Relaxed structures from a DFT study of interstitial Cl in amorphous In-Ga-Zn oxide (In:Ga:Zn = 1:1:2)

They can include metastable forms and reference structures, such as a clean host or a free molecule. Learned potentials proposed many of the starting structures, and made any amorphous part.

A periodic cell (ClGa18In18O90Zn36, charge -1), relaxed in r2SCAN:
163
Lattice="12.7258 0 0 0 12.7258 0 0 0 12.7258" pbc="T T T"
In 3.535 2.245 0.144
In 6.505 5.802 0.094
O 4.46 4.122 0.222
Zn 10.943 7.132 0.206
Ga 0.717 8.825 0.213
Zn 6.247 10.34 0.166
O 12.464 0.98 0.412
O 7.109 11.982 0.44
O 10.003 12.128 0.38
O 9.931 2.374 0.475
Zn 0.783 5.496 0.578
O 2.389 8.412 0.738
O 7.673 7.519 0.755
O 12.394 10.29 0.767
Ga 8.355 3.154 1.039
O 12.701 7.298 1.022
In 1.012 12.091 1.065
O 6.928 2.005 1.168
O 2.244 1.191 1.397
O 12.305 4.238 1.37
Zn 3.624 9.681 1.504
O 2.56 5.461 1.567
Zn 8.547 11.547 1.644
Zn 10.797 0.845 1.681
O 9.505 9.682 1.69
Zn 0.454 2.439 1.768
O 5.683 9.708 1.908
Ga 4.205 4.654 2.123
O 5.667 5.783 2.058
Ga 8.865 7.999 2.127
O 10.34 6.842 2.161
Zn 2.373 7.228 2.349
Zn 10.737 4.89 2.397
O 2.446 10.988 2.373
O 8.941 4.109 2.512
O 4.387 2.785 2.603
In 11.208 10.596 2.583
O 5.019 12.714 2.686
Zn 3.16 0.074 2.819
Zn 6.027 1.585 2.868
Zn 12.097 7.454 2.917
In 5.817 7.714 2.853
O 11.676 1.93 3.021
O 0.011 12.057 2.954
O 3.798 8.211 3.116
Ga 5.796 11.128 3.14
O 10.01 12.24 3.064
O 7.53 11.553 3.38
O 1.461 2.822 3.524
O 7.771 7.901 3.56
O 11.97 9.123 3.799
O 1.033 6.803 3.858
Ga 3.251 2.93 4.043
O 3.438 4.814 4.007
Ga 8.063 3.81 4.075
Zn 0.265 0.993 4.233
O 7.308 2.118 4.158
In 1.029 4.745 4.157
O 11.587 4.804 4.201
In 1.173 10.755 4.19
O 2.104 0.053 4.53
Zn 10.962 2.891 4.499
Ga 8.96 11.732 4.47
O 5.029 10.493 4.626
O 7.043 5.055 4.87
O 5.554 7.372 5.034
In 3.959 8.781 5.195
O 1.92 9.179 5.247
O 9.287 3.219 5.391
Zn 4.365 5.86 5.36
O 9.49 10.27 5.436
In 7.635 6.997 5.464
O 3.399 2.336 5.734
Zn 10.915 5.81 5.675
Ga 1.328 7.472 5.67
O 12.456 10.932 5.717
O 12.051 1.875 5.841
O 8.943 0.15 5.935
Ga 8.105 1.792 5.909
O 9.715 7.249 5.883
In 11.264 9.179 5.88
Ga 2.968 0.557 6.082
O 1.268 4.539 6.191
Zn 5.617 11.087 6.324
O 2.948 6.995 6.407
O 12.367 7.343 6.392
Zn 6.443 4.132 6.539
O 4.631 12.702 6.643
O 6.607 2.244 6.849
Zn 10.702 1.021 6.882
Zn 12.703 3.317 7.04
O 4.768 4.89 6.953
O 4.4 9.598 7.06
In 2.952 3.832 7.311
O 11.082 4.57 7.304
O 1.816 0.214 7.42
In 9.153 11.002 7.394
Zn 0.346 11.664 7.354
O 7.432 7.586 7.513
O 7.087 10.595 7.453
O 7.975 4.896 7.558
Ga 5.366 1.247 7.762
O 9.227 2.031 7.797
Zn 9.312 7.725 7.822
O 11.211 12.21 7.874
Ga 9.453 3.876 7.958
Zn 6 8.825 7.998
O 10.405 9.352 7.982
Zn 11.945 6.25 8.077
Zn 3.48 6.705 8.353
O 4.003 2.242 8.46
O 1.229 2.918 8.473
In 3.207 10.235 8.605
O 1.142 10.36 8.576
In 6.767 5.907 8.955
O 6.325 0.484 9.091
O 5.248 7.256 9.079
Zn 8.14 1.119 9.183
O 3.164 4.94 9.174
O 0.635 6.016 9.189
O 10.465 6.952 9.225
Zn 6.548 11.351 9.219
O 8.863 12.01 9.224
In 2.283 1.16 9.274
O 5.205 10.007 9.525
O 2.878 8.294 9.639
Ga 10.669 12.239 9.623
O 9.378 4.037 9.826
O 3.33 12.046 9.8
Zn 11.059 8.846 9.934
Zn 4.373 3.583 9.974
O 6.139 4.213 10.04
In 1.324 4.273 10.146
O 0.602 0.308 10.235
Zn 1.322 7.349 10.337
Ga 9.694 5.741 10.438
O 11.334 10.798 10.542
In 0.752 10.912 10.512
O 10.702 1.063 10.578
O 7.99 6.515 10.624
Zn 7.714 3.452 10.78
In 4.621 8.448 10.8
O 2.828 2.647 10.925
Cl 7.694 9.997 11.044
O 0.35 8.83 11.118
O 7.743 1.507 11.215
Ga 12.38 1.417 11.318
O 12.607 3.218 11.291
O 1.688 5.796 11.642
Ga 3.755 11.77 11.556
Zn 8.429 7.994 11.771
O 10.279 8.542 11.786
Zn 9.41 0.842 11.986
O 10.659 5.543 11.954
O 4.929 6.933 12.135
O 2.013 11.368 12.132
O 4.7 0.579 12.197
O 4.463 10.173 12.201
Zn 11.161 3.763 12.446
Zn 3.429 5.765 12.383
Zn 10.596 10.403 12.404
Ga 6.53 0.828 12.505
O 7.876 4.363 12.502

A periodic cell (ClGa18In18O90Zn36, charge -1), relaxed in HSE06:
163
Lattice="12.7258 0 0 0 12.7258 0 0 0 12.7258" pbc="T T T"
In 3.512 2.213 0.1
In 6.531 5.855 0.136
Zn 10.94 7.136 0.194
Ga 0.721 8.835 0.229
Zn 6.225 10.342 0.176
O 4.419 4.065 0.254
O 12.479 0.98 0.413
O 7.101 11.975 0.448
O 10.001 12.138 0.374
O 9.924 2.389 0.464
Zn 0.798 5.513 0.587
O 7.697 7.542 0.734
O 2.377 8.423 0.778
O 12.398 10.301 0.777
Ga 8.349 3.155 1.037
O 12.693 7.306 1.016
In 1.018 12.1 1.075
O 6.94 1.991 1.172
O 2.257 1.198 1.394
O 12.296 4.25 1.35
Zn 3.618 9.677 1.538
O 2.572 5.474 1.566
Zn 8.557 11.541 1.639
Zn 10.801 0.847 1.673
O 9.518 9.683 1.698
Zn 0.44 2.458 1.774
O 5.67 9.704 1.92
O 5.632 5.81 2.048
Ga 4.197 4.638 2.127
Ga 8.864 8.01 2.128
O 10.331 6.85 2.151
Zn 10.732 4.899 2.392
Zn 2.379 7.223 2.372
O 2.444 11.006 2.38
O 8.936 4.104 2.511
In 11.215 10.597 2.583
O 4.408 2.802 2.674
O 5.03 12.707 2.735
Zn 3.171 0.083 2.815
Zn 6.026 1.593 2.874
Zn 12.089 7.465 2.91
In 5.797 7.72 2.889
O 11.676 1.928 3.02
O 0.016 12.051 2.957
O 3.797 8.212 3.144
O 10.023 12.231 3.063
Ga 5.815 11.121 3.153
O 7.549 11.536 3.378
O 1.454 2.849 3.523
O 7.756 7.881 3.547
O 11.942 9.124 3.802
O 1.017 6.801 3.864
O 3.403 4.833 4.007
Ga 3.235 2.956 4.063
Ga 8.069 3.808 4.077
Zn 0.266 1.004 4.233
O 7.32 2.12 4.159
In 1.019 4.754 4.186
O 11.585 4.81 4.196
In 1.182 10.78 4.195
O 2.105 0.062 4.532
Zn 10.971 2.895 4.502
Ga 8.97 11.74 4.467
O 5.089 10.444 4.635
O 7.061 5.056 4.872
O 5.547 7.368 5.047
In 3.961 8.787 5.212
O 1.93 9.19 5.208
O 9.29 3.218 5.387
Zn 4.332 5.87 5.366
O 9.505 10.292 5.446
In 7.629 6.993 5.458
O 3.361 2.341 5.741
Zn 10.898 5.796 5.681
Ga 1.318 7.503 5.655
O 12.484 10.907 5.728
O 12.044 1.877 5.845
O 8.939 0.157 5.928
Ga 8.106 1.799 5.903
O 9.703 7.242 5.862
In 11.264 9.193 5.877
Ga 2.969 0.56 6.084
O 1.262 4.534 6.204
Zn 5.608 11.092 6.332
O 2.93 7.02 6.402
O 12.366 7.366 6.393
Zn 6.434 4.143 6.541
O 4.645 12.724 6.605
O 6.61 2.251 6.838
Zn 10.688 1.015 6.88
O 4.737 4.867 6.93
Zn 12.698 3.313 7.05
O 4.384 9.614 7.068
In 2.937 3.814 7.313
O 11.072 4.574 7.31
O 1.835 0.198 7.424
In 9.14 10.997 7.392
Zn 0.36 11.648 7.369
O 7.431 7.581 7.495
O 7.087 10.589 7.456
O 7.968 4.898 7.565
Ga 5.373 1.25 7.744
O 9.224 2.037 7.799
Zn 9.314 7.719 7.794
O 11.232 12.218 7.87
Ga 9.442 3.877 7.962
Zn 5.998 8.816 7.987
O 10.39 9.359 7.967
Zn 11.959 6.259 8.071
Zn 3.486 6.691 8.344
O 3.999 2.221 8.445
O 1.23 2.905 8.477
In 3.211 10.212 8.631
O 1.161 10.356 8.603
In 6.78 5.911 8.963
O 6.328 0.47 9.061
O 5.256 7.242 9.063
Zn 8.139 1.101 9.18
O 3.146 4.927 9.155
O 0.603 6.006 9.231
O 10.463 6.96 9.209
Zn 6.53 11.338 9.212
O 8.89 12.008 9.208
In 2.288 1.144 9.267
O 5.206 9.979 9.53
O 2.89 8.271 9.642
Ga 10.689 12.236 9.609
O 9.365 4.049 9.825
O 3.335 12.026 9.806
Zn 4.373 3.577 9.933
Zn 11.036 8.861 9.914
O 6.141 4.2 9.991
In 1.321 4.265 10.14
O 0.624 0.301 10.247
Ga 9.699 5.751 10.42
Zn 1.331 7.335 10.361
O 11.352 10.799 10.532
In 0.761 10.909 10.527
O 10.723 1.046 10.579
O 8.001 6.528 10.609
Zn 7.696 3.467 10.792
In 4.627 8.422 10.789
O 2.832 2.626 10.9
Cl 7.694 10.031 11.044
O 0.385 8.84 11.139
O 7.733 1.508 11.215
Ga 12.394 1.408 11.318
O 12.616 3.205 11.281
O 1.708 5.769 11.642
Ga 3.753 11.752 11.56
Zn 8.434 8.02 11.739
O 10.285 8.555 11.772
O 10.634 5.549 11.948
Zn 9.418 0.862 11.976
O 4.945 6.895 12.093
O 2.01 11.381 12.143
O 4.704 0.56 12.201
O 4.459 10.151 12.186
Zn 11.171 3.773 12.425
Zn 3.447 5.729 12.392
Zn 10.617 10.418 12.397
Ga 6.534 0.821 12.513
O 7.823 4.365 12.521
